Relaxed structures from a DFT study of a Si dangling bond (backed by three Si) near the interface of HfO2/SiO2 on Si(001)

They can include metastable forms and reference structures, such as a clean host or a free molecule. Learned potentials proposed many of the starting structures, and made any amorphous part.

A reaction's end (H4Hf33O130Si122, charge +1, net moment 1 μB), relaxed in HSE06:
289
Lattice="10.8885 0 0 0 10.8885 0 1.0762 -0.3654 37.9438" pbc="T T T"
O 2.858 2.726 0.187
O 8.325 8.114 0.24
Si 4.037 3.847 0.278
Si 9.469 9.263 0.251
Si 1.597 1.725 0.414
Si 2.013 7.048 0.354
Si 4.113 9.392 0.415
Si 7.207 6.969 0.488
Si 7.515 1.796 0.56
Si 9.184 3.573 0.609
Si 0.251 8.143 1.543
Si 2.835 0.051 1.621
Si 8.489 0.016 1.712
Si 5.68 2.777 1.659
Si 3.031 5.461 1.715
Si 5.639 8.194 1.744
Si 8.313 5.38 1.801
Si 0.103 2.759 1.857
Si 4.277 1.377 2.972
Si 9.792 6.792 2.985
Si 1.533 9.529 2.991
Si 7.041 9.57 3.036
Si 1.566 4.156 3.057
Si 4.345 6.801 3.117
Si 9.785 1.29 3.188
Si 6.929 4.103 3.155
Si 5.636 0.026 4.381
Si 2.932 2.738 4.375
Si 8.352 2.705 4.439
Si 0.217 5.485 4.436
Si 2.916 8.189 4.384
Si 8.41 8.163 4.365
Si 5.645 5.465 4.532
Si 0.26 10.832 4.491
Si 1.608 1.37 5.777
Si 6.985 1.361 5.773
Si 4.253 4.08 5.794
Si 9.737 4.089 5.764
Si 1.571 6.842 5.77
Si 7.061 6.834 5.792
Si 4.29 9.542 5.752
Si 9.738 9.494 5.787
Si 8.365 -0.006 7.109
Si 0.216 2.726 7.128
Si 5.639 2.728 7.134
Si 2.912 5.47 7.131
Si 5.665 8.189 7.132
Si 2.955 0.016 7.154
Si 8.395 5.447 7.157
Si 0.208 8.156 7.159
Si 4.315 1.378 8.513
Si 9.718 1.36 8.465
Si 1.563 4.113 8.481
Si 7.001 4.081 8.486
Si 4.297 6.809 8.48
Si 9.745 6.805 8.525
Si 1.574 9.527 8.486
Si 7.029 9.544 8.493
Si 11.058 -0.024 9.821
Si 8.348 2.704 9.848
Si 2.956 2.783 9.831
Si 5.695 0.023 9.863
Si 5.65 5.444 9.855
Si 11.1 5.441 9.878
Si 2.954 8.18 9.851
Si 8.368 8.174 9.872
Si 1.563 1.376 11.059
Si 9.685 4.085 11.183
Si 1.587 6.82 11.203
Si 6.988 6.815 11.21
Si 4.358 9.532 11.187
Si 7.027 1.356 11.277
Si 4.318 4.104 11.261
Si 9.707 9.535 11.253
Si 2.969 0.085 12.396
Si 11.061 2.651 12.424
Si 2.967 5.518 12.595
Si 8.339 5.46 12.569
Si 5.683 8.18 12.628
Si 11.11 8.17 12.568
Si 8.329 -0.044 12.687
Si 5.676 2.728 12.65
Si 1.529 4.044 13.689
Si 1.671 9.601 13.728
Si 4.28 1.311 13.921
Si 9.784 1.319 13.91
Si 9.732 6.815 13.918
Si 7.011 4.12 14.014
Si 4.253 6.921 14.037
Si 7.005 9.477 14.143
Si 2.62 2.524 15.056
Si 10.936 5.179 15.058
Si 0.56 0.18 15.151
Si 8.723 2.96 15.179
Si 3.28 8.777 15.213
Si 5.099 10.401 15.226
Si 5.851 5.765 15.31
Si 8.246 7.845 15.46
O 1.562 1.393 15.566
O 9.839 4.079 15.632
O 7.063 6.765 15.733
H 0.834 5.799 16.143
O 3.031 3.339 16.39
O 8.172 2.187 16.5
O 11.21 10.247 16.544
H 5.381 -0.059 16.624
O 5.114 5.413 16.71
O 2.495 8.662 16.671
O 8.914 8.099 16.937
Si 1.291 9.369 17.53
Si 2.574 3.393 17.946
O 6.467 3.549 17.855
Si 7.853 2.724 17.998
O 10.037 5.927 17.97
O 1.058 3.999 18.063
Si 5.311 4.646 18.116
Si 9.792 7.513 18.189
O 11.229 8.253 18.2
O 2.654 1.907 18.543
O 9.213 3.495 18.462
O 3.82 4.212 18.61
Si 10.491 4.51 18.639
O 1.97 10.274 18.677
O 7.445 1.518 18.961
O 5.946 5.561 19.284
Si 2.061 0.774 19.516
O 9.018 7.759 19.614
O 11.445 1.275 19.879
O 6.657 10.089 19.965
Si 7.524 0.557 20.247
O 10.7 4.749 20.205
O 9.12 0.274 20.424
Si 6.375 5.197 20.808
O 2.931 0.611 20.855
Si 10.38 1.043 21.047
O 7.814 4.541 21.082
Si 9.193 8 21.215
Hf 5.988 8.815 21.298
O 5.266 4.177 21.434
O 6.369 6.674 21.493
O 7.07 1.217 21.636
O 10.357 8.957 21.595
O 3.241 5.779 21.667
Hf 9.703 4.477 21.828
O 10.026 2.428 21.885
O 4.144 8.247 21.869
O 7.848 8.573 22.028
O 9.307 6.587 22.058
O 1.551 7.723 22.145
O 2.843 3.168 22.171
Si 3.877 4.39 22.196
O 11.028 0.292 22.328
Si 3.011 7.209 22.367
O 5.404 10.278 22.575
Hf 3.132 1.056 22.775
O 11.269 4.821 23.144
Hf 0.692 9.252 23.122
Hf 7.57 6.654 23.322
O 2.586 9.98 23.274
Hf 6.572 0.865 23.527
O 4.885 1.956 23.573
O 1.576 1.837 23.714
O 3.832 4.622 23.849
O 6.463 5.03 23.823
Hf 10.428 1.56 23.945
O 8.847 4.883 23.937
O 8.399 2.004 23.999
O 3.343 7.233 24.039
O 5.873 7.628 24.037
Hf 4.434 9.214 24.125
Hf 1.835 3.847 24.174
Hf 10.418 6.05 24.725
O 11.454 7.846 24.654
O 10.634 10.63 24.73
O 8.72 7.455 24.778
O 6.212 10.172 24.892
Hf 7.491 3.626 25.013
Hf 5.035 5.938 24.988
O 3.704 0.349 25.063
O 10.996 3.081 25.255
O 6.568 1.695 25.526
O 1.367 5.501 25.451
Hf 4.53 2.208 25.706
O 2.705 3.023 25.888
O 5.577 4.026 25.929
Hf 2.148 7.333 26.005
O 3.701 8.791 26.022
O 6.69 6.285 26.327
O 3.746 6.043 26.506
O 8.604 9.781 26.516
O 9.779 6.01 26.601
Hf 6.822 -0.232 26.752
Hf 8.294 7.595 26.778
Hf 10.522 10.444 26.783
O 1.451 0.789 26.858
O 7.977 3.768 26.91
O 1.274 9.136 26.868
Hf 3.013 10.487 26.907
O 9.924 1.472 27.042
Hf 0.929 2.726 27.154
O 4.683 0.915 27.346
O 6.504 8.836 27.561
Hf 6.502 4.933 27.894
O 9.969 7.944 28.017
O 1.929 6.911 28.062
O 7.253 1.152 28.181
O 10.378 3.926 28.202
O 2.234 3.797 28.319
Hf 8.864 2.511 28.376
O 4.901 3.692 28.468
Hf 3.37 5.482 28.487
O 8.019 6.185 28.544
Hf 9.951 5.872 28.738
O 5.209 6.411 28.844
O 2.767 9.725 28.868
O 10.616 10.34 28.866
Hf 0.826 8.524 28.968
Hf 5.586 1.892 29.196
O 0.916 1.88 29.363
O 7.289 3.476 29.409
Hf 5.766 8.347 29.388
O 5.393 10.493 29.645
O 3.724 1.518 29.904
O 11.056 6.951 30.111
Hf 2.351 2.982 30.199
O 9.257 1.878 30.267
O 2.887 5.12 30.375
O 7.374 8.229 30.38
Hf 3.598 10.375 30.518
Hf 10.886 0.496 30.577
O 9.537 4.648 30.769
O 4.413 8.494 30.9
O 0.907 9.369 30.878
O 5.854 2.493 31.247
Hf 7.923 3.246 31.392
O 1.939 0.856 31.61
O 1.067 3.696 31.668
Si 7.713 8.421 31.943
Si 10.585 4.501 31.976
O 3.514 3.401 32.059
O 7.075 4.925 32.099
Hf 11.16 7.871 32.125
O 9.172 7.862 32.203
O 9.881 0.103 32.278
O 2.402 7.224 32.26
O 7.464 9.964 32.33
Hf 2.518 5.198 32.449
Si 4.827 2.603 32.509
O 7.824 1.723 32.647
O 11.244 5.822 32.615
O 3.213 9.85 32.703
O 6.514 7.599 32.764
Si 8.415 0.258 32.925
O 4.242 1.133 32.896
Si 2.737 0.481 32.993
O 4.736 5.963 32.954
Hf 4.062 7.966 32.951
O 9.794 3.597 33.101
Si 6.384 5.95 33.098
O 5.426 3.309 33.854
O 11.193 8.708 33.933
O 1.921 0.785 34.319
O 2.439 5.217 34.419
O 7.191 5.849 34.517
O 8.274 0.074 34.553
Si 9.996 3.44 34.749
O 3.426 7.635 34.822
O 11.516 2.885 35.117
O 8.809 2.507 35.287
O 9.633 4.906 35.316
O 9.269 7.458 35.268
O 3.491 2.522 35.363
Si 5.113 2.784 35.373
Si 2.454 6.47 35.427
Si 10.763 8.132 35.359
O 6.21 1.574 35.529
Si 1.958 1.948 35.451
Si 8.487 6.058 35.477
Si 7.821 1.246 35.557
O 11.842 6.997 35.753
O 5.434 3.784 36.63
O 10.8 9.215 36.611
O 1.872 1.251 36.919
O 2.884 5.9 36.899
O 7.862 6.002 36.982
O 8.148 0.787 37.069
H 10.753 3.641 37.233
H 5.835 9.599 37.151
O 4.102 7.896 37.909

A reaction's end (H4Hf33O130Si122, charge +1, net moment 1 μB), relaxed in HSE06:
289
Lattice="10.8885 0 0 0 10.8885 0 1.0762 -0.3654 37.9438" pbc="T T T"
O 2.873 2.711 0.169
O 8.334 8.103 0.227
Si 4.047 3.838 0.281
Si 9.477 9.255 0.258
Si 1.609 1.716 0.413
Si 2.021 7.042 0.361
Si 4.122 9.38 0.413
Si 7.214 6.962 0.492
Si 7.525 1.787 0.563
Si 9.193 3.562 0.609
Si 0.261 8.135 1.53
Si 2.843 0.04 1.607
Si 5.691 2.769 1.646
Si 8.501 0.007 1.702
Si 3.043 5.452 1.703
Si 5.648 8.184 1.736
Si 0.117 2.749 1.847
Si 8.321 5.372 1.79
Si 4.29 1.365 2.96
Si 9.804 6.781 2.978
Si 1.547 9.516 2.983
Si 7.053 9.561 3.031
Si 1.579 4.146 3.051
Si 6.942 4.089 3.147
Si 4.358 6.788 3.113
Si 9.8 1.278 3.18
Si 8.423 8.152 4.345
Si 5.646 0.013 4.362
Si 2.948 2.727 4.351
Si 8.366 2.691 4.419
Si 0.232 5.476 4.418
Si 2.929 8.174 4.365
Si 5.661 5.453 4.518
Si 0.275 10.819 4.475
Si 9.754 4.075 5.747
Si 4.306 9.526 5.737
Si 6.997 1.348 5.756
Si 1.632 1.356 5.758
Si 4.265 4.067 5.779
Si 1.584 6.831 5.758
Si 7.08 6.822 5.778
Si 9.752 9.48 5.772
Si 2.973 0.001 7.129
Si 8.375 -0.021 7.082
Si 0.24 2.711 7.093
Si 5.652 2.715 7.108
Si 8.415 5.434 7.132
Si 2.926 5.46 7.108
Si 0.221 8.141 7.138
Si 5.682 8.174 7.107
Si 9.743 1.341 8.425
Si 4.336 1.36 8.493
Si 1.579 4.098 8.457
Si 7.018 4.068 8.458
Si 4.315 6.796 8.461
Si 9.762 6.789 8.512
Si 1.592 9.51 8.464
Si 7.046 9.525 8.474
Si 5.716 0.006 9.836
Si 11.067 -0.047 9.782
Si 8.384 2.695 9.79
Si 2.974 2.767 9.796
Si 5.671 5.432 9.822
Si 2.971 8.166 9.826
Si 11.118 5.421 9.853
Si 8.381 8.156 9.85
Si 1.551 1.38 11.013
Si 7.094 1.328 11.22
Si 4.343 4.083 11.224
Si 9.686 4.077 11.158
Si 1.612 6.795 11.181
Si 6.999 6.8 11.197
Si 4.375 9.524 11.174
Si 9.734 9.507 11.23
Si 2.911 0.05 12.34
Si 11.04 2.623 12.383
Si 11.122 8.129 12.54
Si 5.776 2.736 12.562
Si 8.346 5.446 12.55
Si 3.017 5.508 12.565
Si 5.687 8.169 12.617
Si 8.372 -0.063 12.661
Si 1.485 4.079 13.596
Si 4.494 1.119 13.685
Si 1.67 9.556 13.716
Si 9.801 1.308 13.917
Si 9.735 6.798 13.912
Si 7.04 4.105 14.021
Si 4.28 6.893 14.042
Si 7.07 9.438 14.118
H 3.895 2.203 14.706
Si 0.583 0.147 15.118
Si 2.419 2.686 15.128
Si 10.933 5.174 15.051
Si 5.127 10.288 15.129
Si 8.739 2.942 15.19
Si 3.27 8.728 15.2
Si 5.867 5.743 15.316
O 1.693 1.311 15.484
Si 8.264 7.82 15.462
O 9.878 4.045 15.64
O 7.078 6.743 15.751
H 0.872 5.755 16.128
O 2.868 3.448 16.445
O 8.182 2.19 16.519
O 11.242 10.277 16.544
O 5.111 5.388 16.709
O 2.502 8.659 16.666
O 8.92 8.119 16.934
Si 1.308 9.381 17.532
O 6.441 3.528 17.861
Si 7.84 2.726 18.015
Si 2.529 3.437 18.039
O 10.025 5.953 17.966
Si 5.31 4.647 18.131
O 1.022 4.027 18.165
Si 9.789 7.54 18.197
O 11.231 8.276 18.198
O 9.18 3.527 18.485
O 2.637 1.929 18.561
O 3.816 4.23 18.637
Si 10.443 4.552 18.688
O 1.998 10.286 18.671
O 7.443 1.516 18.971
O 5.958 5.562 19.286
Si 2.061 0.776 19.533
O 9.018 7.782 19.619
O 11.438 1.255 19.883
O 6.643 10.092 19.974
O 10.642 4.818 20.244
Si 7.516 0.555 20.261
O 9.112 0.273 20.434
Si 6.365 5.207 20.823
O 2.933 0.617 20.866
Si 10.373 1.041 21.059
O 7.794 4.536 21.104
Si 9.181 8.01 21.228
Hf 5.972 8.826 21.316
O 5.246 4.189 21.434
O 6.36 6.686 21.497
O 7.062 1.22 21.647
O 10.347 8.964 21.608
O 3.222 5.786 21.673
O 10.024 2.434 21.882
Hf 9.673 4.477 21.872
O 4.127 8.251 21.855
O 7.837 8.588 22.037
O 9.284 6.597 22.068
O 2.834 3.172 22.176
Si 3.861 4.399 22.205
O 1.537 7.73 22.156
O 11.02 0.296 22.34
Si 2.998 7.218 22.373
O 5.382 10.293 22.587
Hf 3.13 1.061 22.794
Hf 0.682 9.257 23.138
O 11.258 4.826 23.161
Hf 7.56 6.674 23.338
O 2.576 9.984 23.282
Hf 6.564 0.873 23.541
O 4.879 1.969 23.585
O 1.569 1.84 23.724
O 6.454 5.044 23.824
O 3.819 4.633 23.855
O 8.837 4.895 23.949
Hf 10.423 1.563 23.962
O 8.393 2.018 24
O 3.337 7.246 24.043
O 5.861 7.645 24.038
Hf 4.422 9.228 24.143
Hf 1.826 3.853 24.189
Hf 10.411 6.058 24.744
O 11.448 7.851 24.668
O 10.625 10.634 24.74
O 8.716 7.467 24.791
O 6.207 10.18 24.9
Hf 7.478 3.635 25.022
Hf 5.026 5.947 24.993
O 3.699 0.353 25.065
O 10.991 3.084 25.266
O 6.564 1.703 25.534
O 1.362 5.507 25.464
Hf 4.525 2.213 25.721
O 2.7 3.026 25.897
O 5.567 4.033 25.926
Hf 2.143 7.338 26.019
O 3.696 8.798 26.036
O 6.686 6.288 26.327
O 3.741 6.05 26.51
O 8.596 9.787 26.528
O 9.772 6.015 26.614
Hf 6.812 -0.229 26.767
Hf 8.288 7.602 26.794
Hf 10.514 10.448 26.798
O 1.445 0.792 26.86
O 7.97 3.774 26.913
O 1.268 9.14 26.878
Hf 3.005 10.491 26.923
O 9.918 1.475 27.049
Hf 0.923 2.729 27.172
O 4.681 0.911 27.35
O 6.499 8.835 27.567
Hf 6.498 4.938 27.902
O 9.962 7.949 28.028
O 1.933 6.92 28.072
O 7.25 1.157 28.187
O 10.372 3.932 28.208
O 2.231 3.801 28.325
Hf 8.86 2.516 28.386
O 4.9 3.69 28.462
Hf 3.365 5.486 28.496
O 8.01 6.193 28.551
Hf 9.942 5.874 28.756
O 5.206 6.411 28.848
O 2.76 9.735 28.878
O 10.611 10.344 28.873
Hf 11.709 8.526 28.981
Hf 5.587 1.898 29.207
O 0.914 1.883 29.361
O 7.287 3.484 29.414
Hf 5.763 8.347 29.398
O 5.395 10.495 29.647
O 3.723 1.521 29.903
O 11.057 6.949 30.116
Hf 2.349 2.984 30.207
O 9.257 1.885 30.271
O 2.892 5.117 30.38
O 7.372 8.226 30.384
Hf 3.603 10.38 30.527
Hf 10.884 0.499 30.587
O 9.536 4.658 30.768
O 4.409 8.496 30.901
O 0.896 9.371 30.886
O 5.85 2.5 31.248
Hf 7.921 3.252 31.404
O 1.936 0.859 31.608
O 1.061 3.699 31.668
Si 7.711 8.42 31.948
Si 10.581 4.505 31.978
O 3.509 3.398 32.066
O 7.07 4.93 32.099
Hf 11.158 7.873 32.141
O 9.17 7.86 32.205
O 9.876 0.108 32.279
O 2.4 7.223 32.262
O 7.462 9.964 32.327
Si 4.824 2.603 32.514
Hf 2.516 5.199 32.46
O 7.815 1.72 32.643
O 11.241 5.823 32.62
O 3.205 9.849 32.701
O 6.509 7.6 32.767
Si 8.409 0.259 32.929
O 4.242 1.126 32.882
Si 2.734 0.481 32.995
O 4.733 5.964 32.957
Hf 4.058 7.965 32.963
O 9.783 3.597 33.094
Si 6.38 5.952 33.105
O 5.427 3.305 33.855
O 11.19 8.711 33.939
O 1.918 0.785 34.318
O 2.439 5.216 34.422
O 7.189 5.849 34.519
O 8.268 0.071 34.552
Si 9.993 3.438 34.748
O 3.42 7.632 34.823
O 11.515 2.884 35.106
O 8.805 2.503 35.277
O 9.632 4.905 35.308
O 9.267 7.457 35.263
O 3.49 2.522 35.351
Si 5.113 2.783 35.378
Si 2.451 6.467 35.438
Si 10.759 8.133 35.368
O 6.208 1.569 35.527
Si 1.958 1.948 35.453
Si 8.486 6.057 35.482
Si 7.819 1.243 35.562
O 11.836 6.992 35.748
O 5.439 3.784 36.628
O 10.804 9.214 36.614
O 1.875 1.25 36.916
O 2.881 5.894 36.902
O 7.863 5.996 36.983
O 8.155 0.782 37.067
H 10.756 3.624 37.228
H 5.85 9.586 37.15
O 4.113 7.884 37.896
